Relaxed surfaces of SnGe2O6 (P42/mnm)

Miller indices refer to the conventional cell with roughly a = 4.5 Å, c = 8.9 Å. A slab's termination, or an adsorbate's site, needn't be the most stable one. Unless it was free, the lattice is the bulk crystal's, which may come from another functional.

A (101) slab (12 Ge, 36 O and 6 Sn atoms), relaxed in r2SCAN+rVV10:
54
Lattice="4.5191 0 0 0 10.0047 0 0 0 25.3928" pbc="T T F"
O 0.542 4.73 6.99
O 1.718 9.733 6.99
O 3.642 1.838 7.152
O 3.137 6.84 7.152
Ge 4.447 3.251 7.661
Ge 2.332 8.253 7.661
Sn 2.364 0.949 8.484
Sn 4.415 5.951 8.484
O 1.32 2.687 8.633
O 0.94 7.689 8.633
O 3.447 4.177 8.85
O 3.332 9.179 8.85
O 0.924 0.256 9.931
O 1.335 5.259 9.931
O 3.21 1.913 10.124
Ge 2.213 3.565 10.081
O 3.569 6.915 10.124
Ge 0.047 8.567 10.081
O 0.91 2.871 11.189
O 1.349 7.874 11.189
Ge 0.03 1.212 11.321
Ge 2.23 6.215 11.321
O 3.036 4.525 11.454
O 3.743 9.528 11.454
O 1.36 0.699 12.623
O 0.899 5.701 12.623
Sn 0 3.881 12.696
Sn 2.26 8.883 12.696
O 3.62 2.061 12.77
O 3.159 7.063 12.77
O 1.483 3.236 13.939
O 0.776 8.239 13.939
Ge 2.289 1.547 14.072
Ge 4.489 6.549 14.072
O 3.609 4.89 14.204
O 3.17 9.893 14.204
O 0.95 0.846 15.269
Ge 2.306 4.197 15.312
O 1.309 5.849 15.269
Ge 4.472 9.199 15.312
O 3.184 2.503 15.462
O 3.595 7.505 15.462
O 1.072 3.585 16.543
O 1.187 8.587 16.543
O 3.58 0.072 16.76
O 3.199 5.075 16.76
Sn 0.104 1.81 16.908
Sn 2.155 6.813 16.908
Ge 0.072 4.511 17.732
Ge 2.187 9.513 17.732
O 1.382 0.921 18.24
O 0.877 5.924 18.24
O 3.978 3.031 18.403
O 2.801 8.034 18.403

A (201) slab (20 Ge, 60 O and 10 Sn atoms), relaxed in r2SCAN+rVV10:
90
Lattice="4.5191 0 0 0 18.4149 0 0 0 26.6756" pbc="T T F"
O 0.473 6.263 7.089
O 3.639 3.402 7.788
O 0.592 9.474 7.848
Ge 4.44 4.886 8.04
O 1.738 1.2 8.088
Sn 0.035 7.699 8.456
O 0.839 12.054 8.694
O 3.168 16.819 8.836
O 3.439 6.029 9.01
O 1.339 4.493 9.063
Ge 2.341 18.288 9.059
O 0.686 14.747 9.161
Sn 2.374 2.716 9.266
Ge 0.156 10.503 9.251
O 3.464 8.913 9.671
O 1.348 7.227 9.923
Ge 0.18 13.229 9.89
O 3.347 1.056 10.007
O 0.943 17.917 10.107
O 3.594 11.673 10.24
Sn 4.395 16.122 10.335
Ge 2.254 5.586 10.366
O 1.302 9.995 10.581
O 3.239 3.998 10.68
O 0.953 2.34 10.834
O 3.486 14.39 10.966
Ge 2.263 8.446 11.064
Ge 0.076 0.674 11.309
O 1.308 12.993 11.297
O 3.078 6.809 11.501
O 0.934 5.145 11.566
O 3.589 17.489 11.704
Sn 2.322 11.302 11.793
O 1.37 15.825 11.892
Ge 0.064 3.541 12.017
O 3.216 9.552 12.258
O 0.947 8.192 12.433
Ge 2.261 14.212 12.369
O 3.779 1.922 12.472
O 1.374 0.248 12.554
Sn 0.031 6.438 12.868
O 3.238 12.643 12.956
Ge 2.275 17.059 13.011
O 0.852 10.947 13.184
O 3.642 4.668 13.266
O 1.382 3.321 13.41
O 3.111 15.456 13.492
Ge 0.015 9.345 13.665
O 0.979 13.761 13.719
Sn 2.29 1.551 13.808
O 3.633 7.741 14.122
O 1.519 6.067 14.204
O 3.207 18.212 14.243
Ge 0.002 12.192 14.307
O 0.956 16.852 14.418
Ge 2.324 4.448 14.659
O 3.63 10.578 14.784
Sn 0.063 15.102 14.883
O 1.329 8.915 14.972
O 3.193 2.844 15.11
O 0.819 1.179 15.174
Ge 2.336 7.315 15.366
O 3.567 13.411 15.379
Ge 0.003 17.958 15.612
O 1.226 12.013 15.71
O 3.212 5.649 15.842
O 0.98 3.991 15.995
O 3.561 16.409 16.094
Ge 4.514 2.403 16.309
Sn 2.136 10.282 16.341
O 1.334 14.731 16.435
O 3.203 8.486 16.568
O 1.087 6.933 16.668
O 3.607 0.762 16.753
Ge 2.44 13.174 16.785
O 1.205 17.491 17.005
Sn 0.114 5.273 17.409
Ge 2.416 15.901 17.424
O 2.945 11.656 17.514
O 3.599 3.496 17.613
Ge 0.081 8.116 17.617
O 1.18 1.96 17.665
O 0.908 9.584 17.84
O 3.099 14.35 17.982
Sn 2.295 0.29 18.219
Ge 2.181 3.103 18.635
O 3.998 6.789 18.588
O 2.852 16.93 18.828
O 1.379 4.587 18.888
O 2.733 1.726 19.587

A (110) slab (16 Ge, 48 O and 8 Sn atoms), relaxed in r2SCAN+rVV10:
72
Lattice="6.391 0 0 0 8.9259 0 0 0 26.4395" pbc="T T F"
O 0 0 7.111
O 0 2.86 7.07
O 0 6.066 7.07
Ge 0 1.472 8.168
Sn 0 4.463 8.222
Ge 0 7.454 8.168
O 1.983 1.611 8.272
O 4.408 1.611 8.272
O 1.983 7.315 8.272
O 4.408 7.315 8.272
O 2.061 4.463 8.374
O 4.33 4.463 8.374
Sn 3.196 0 8.496
Ge 3.196 2.992 8.643
Ge 3.196 5.933 8.643
O 0 0 9.481
O 0 2.9 9.655
O 0 6.025 9.655
O 3.196 2.904 10.428
O 3.196 6.022 10.428
O 3.196 0 10.494
Sn 0 0 11.499
Ge 0 2.971 11.494
Ge 0 5.955 11.494
O 1.3 1.568 11.594
O 5.091 1.568 11.594
O 1.173 4.463 11.626
O 5.218 4.463 11.626
O 1.3 7.358 11.594
O 5.091 7.358 11.594
Ge 3.196 1.474 11.717
Ge 3.196 7.452 11.717
Sn 3.196 4.463 11.788
O 3.196 0 12.857
O 3.196 2.852 12.982
O 3.196 6.074 12.982
O 0 2.852 13.458
O 0 6.074 13.458
O 0 0 13.583
Ge 0 1.474 14.722
Sn 0 4.463 14.651
Ge 0 7.452 14.722
O 1.896 1.568 14.846
O 4.495 1.568 14.846
O 2.023 4.463 14.813
O 4.368 4.463 14.813
O 1.896 7.358 14.846
O 4.495 7.358 14.846
Sn 3.196 0 14.941
Ge 3.196 2.971 14.946
Ge 3.196 5.955 14.946
O 0 0 15.945
O 0 2.904 16.012
O 0 6.022 16.012
O 3.196 2.9 16.785
O 3.196 6.025 16.785
O 3.196 0 16.959
Ge 0 2.992 17.796
Ge 0 5.933 17.796
Sn 0 0 17.944
O 1.134 4.463 18.066
O 5.257 4.463 18.066
O 1.212 1.611 18.167
O 5.179 1.611 18.167
Sn 3.196 4.463 18.217
O 1.212 7.315 18.167
O 5.179 7.315 18.167
Ge 3.196 1.472 18.271
Ge 3.196 7.454 18.271
O 3.196 0 19.329
O 3.196 2.86 19.369
O 3.196 6.066 19.369

A (211) slab (24 Ge, 72 O and 12 Sn atoms), relaxed in r2SCAN+rVV10:
108
Lattice="10.0047 0 0 4.0826 9.2437 0 0 0 27.2135" pbc="T T F"
O 5.664 7.357 7.148
O 8.311 1.979 7.651
O 6.6 4.705 7.699
O 8.93 6.456 7.77
Ge 7.591 3.47 8.296
Ge 4.567 7.987 8.333
Sn 7.075 6.583 8.402
O 1.17 0.45 8.454
O 11.52 5.454 8.49
O 12.916 8.323 8.604
Sn 10.015 2.121 8.71
O 9.25 4.003 8.76
O 3.994 4.242 9.13
Ge 9.861 5.761 9.126
O 1.902 2.639 9.195
O 7.7 8.663 9.185
Ge 2.657 0.983 9.525
O 5.396 7.117 9.653
O 6.825 2.96 9.844
Ge 2.409 4.645 9.825
O 10.24 7.542 9.787
O 4.402 1.485 9.94
O 8.013 5.929 10.153
Ge 9.274 9.041 10.172
Sn 12.103 8.005 10.471
O 6.922 0.493 10.569
O 9.332 1.746 10.559
Sn 4.932 3.378 10.626
O 3.074 6.239 10.624
O 10.729 4.902 10.685
O 1.959 0.669 11.143
Ge 4.712 6.772 11.349
Ge 7.606 2.14 11.369
O 5.643 5.123 11.376
O 3.877 8.509 11.359
O 3.119 3.621 11.497
O 8.795 8.679 11.845
O 8.206 3.869 11.866
Ge 7.394 5.614 11.868
Ge 10.25 0.968 12.042
O 6.39 7.22 12.085
O 5.947 2.41 12.166
Sn 10.051 4.448 12.523
O 11.392 7.558 12.478
O 10.962 2.628 12.598
O 9.035 6.203 12.628
O 8.546 1.282 12.737
Sn 6.982 9.024 12.758
O 3.978 6.453 13.038
O 3.593 1.604 13.274
Ge 2.66 3.252 13.255
Ge 9.729 7.84 13.325
O 11.828 4.956 13.38
O 1.069 0.154 13.495
O 6.894 5.167 13.719
O 6.14 0.364 13.833
O 4.37 3.716 13.939
Ge 12.322 6.724 13.889
Ge 5.303 2.069 13.959
O 8.068 8.111 14.176
O 9.422 4.038 14.477
Sn 5.064 5.539 14.455
O 7.006 2.692 14.615
O 13.016 8.361 14.586
Sn 7.917 0.872 14.69
O 10.659 7.006 14.735
O 2.016 2.91 15.047
O 5.656 7.344 15.128
Ge 7.718 4.353 15.171
O 9.762 1.451 15.347
Ge 4.652 8.95 15.346
O 3.251 5.885 15.368
O 4.844 1.699 15.717
O 2.32 0.197 15.837
Ge 10.362 3.18 15.844
O 8.17 6.055 15.855
Ge 7.334 7.792 15.864
O 6.004 4.652 16.071
O 7.239 0.418 16.528
Sn 3.032 1.943 16.588
O 11.046 4.827 16.645
O 8.972 8.325 16.59
O 8.636 3.574 16.655
Sn 9.947 6.559 16.742
Ge 2.772 5.523 17.041
O 4.033 8.634 17.06
O 3.562 3.836 17.273
Ge 5.555 0.675 17.388
O 1.138 2.36 17.369
O 11.81 7.022 17.427
O 6.65 7.447 17.561
Ge 5.306 4.337 17.688
O 6.061 2.681 18.019
O 4.346 5.901 18.028
O 3.97 1.078 18.084
Ge 12.19 8.803 18.087
O 8.718 1.318 18.454
Sn 7.953 3.199 18.504
O 9.135 6.241 18.609
O 10.53 9.11 18.724
O 6.794 4.87 18.76
Sn 4.971 7.981 18.812
Ge 10.377 1.851 18.918
Ge 7.479 6.577 18.881
O 13.12 8.108 19.443
O 1.364 0.615 19.515
O 9.657 3.341 19.562
O 6.382 7.207 20.065

A (101) slab (20 Ge, 60 O and 10 Sn atoms), relaxed in r2SCAN+rVV10 with the first 34 atoms held:
90
Lattice="4.5191 0 0 0 10.0047 0 0 0 33.4565" pbc="T T F"
O 3.609 2.062 12.795
O 3.169 7.064 12.795
Ge 2.26 1.531 14.039
O 1.437 3.232 13.978
Ge 0 6.533 14.039
O 0.823 8.234 13.978
O 3.609 4.878 14.221
O 3.169 9.881 14.221
O 0.91 0.842 15.204
O 1.35 5.845 15.204
O 3.082 2.489 15.446
Ge 2.26 4.19 15.385
O 3.696 7.491 15.446
Ge 0 9.192 15.385
O 0.91 3.659 16.63
O 1.35 8.661 16.63
Sn 0 1.84 16.728
Sn 2.26 6.842 16.728
O 3.609 0.02 16.827
O 3.169 5.023 16.827
O 1.437 1.191 18.01
O 0.823 6.193 18.01
Ge 0 4.492 18.071
Ge 2.26 9.494 18.071
O 3.609 2.837 18.253
O 3.169 7.839 18.253
O 1.35 3.803 19.236
O 0.91 8.806 19.236
Ge 2.26 2.148 19.417
Ge 0 7.151 19.417
O 3.082 0.447 19.478
O 3.696 5.45 19.478
O 0.91 1.617 20.661
O 1.35 6.62 20.661
O 0.542 4.729 6.997
O 1.718 9.731 6.997
O 3.639 1.839 7.162
O 3.14 6.841 7.162
Ge 4.444 3.251 7.67
Ge 2.335 8.254 7.67
Sn 2.361 0.948 8.491
Sn 4.418 5.95 8.491
O 1.316 2.687 8.643
O 0.944 7.689 8.643
O 3.445 4.177 8.858
O 3.334 9.179 8.858
O 0.919 0.262 9.929
O 1.341 5.264 9.929
O 3.202 1.915 10.136
Ge 2.206 3.568 10.089
O 3.577 6.918 10.136
Ge 0.054 8.571 10.089
O 0.901 2.877 11.203
O 1.359 7.879 11.203
Ge 0.021 1.216 11.323
Ge 2.238 6.218 11.323
O 3.034 4.527 11.458
O 3.745 9.529 11.458
O 1.363 0.695 12.597
O 0.897 5.698 12.597
Sn 4.503 3.88 12.715
Sn 2.276 8.882 12.715
Sn 2.243 4.801 20.741
Sn 0.016 9.804 20.741
O 3.157 2.984 20.86
O 3.622 7.986 20.86
O 0.774 4.155 21.998
O 1.485 9.157 21.998
Ge 4.498 2.463 22.133
Ge 2.281 7.466 22.133
O 3.619 0.802 22.254
O 3.16 5.805 22.254
O 1.318 1.764 23.321
O 0.942 6.766 23.321
Ge 2.313 0.111 23.367
Ge 4.465 5.113 23.367
O 3.6 3.417 23.527
O 3.178 8.42 23.527
O 1.185 4.504 24.599
O 1.075 9.507 24.599
O 3.203 0.992 24.813
O 3.575 5.995 24.813
Sn 2.158 2.731 24.965
Sn 0.101 7.734 24.965
Ge 0.075 0.428 25.786
Ge 2.184 5.43 25.786
O 0.88 1.84 26.295
O 1.379 6.843 26.295
O 2.801 3.953 26.46
O 3.978 8.955 26.46
